Relaxed crystal structures

LaRhN (P42/mmc), relaxed in r2SCAN:
{"group": "P4_2/mmc", "cell": {"a": 3.829, "c": 7.366}, "sites": [["La", "2e", 0, 0, 0.25], ["Rh", "2b", 0.5, 0.5, 0], ["N", "2c", 0, 0.5, 0]]}

LaRhN (P4/mmm), relaxed in r2SCAN:
{"group": "P4/mmm", "cell": {"a": 3.741, "c": 3.851}, "sites": [["La", "1a", 0, 0, 0], ["N", "1c", 0.5, 0.5, 0], ["Rh", "1d", 0.5, 0.5, 0.5]]}

LaPtN (P4/mmm), relaxed in r2SCAN:
{"group": "P4/mmm", "cell": {"a": 3.685, "c": 4.032}, "sites": [["La", "1a", 0, 0, 0], ["N", "1c", 0.5, 0.5, 0], ["Pt", "1d", 0.5, 0.5, 0.5]]}
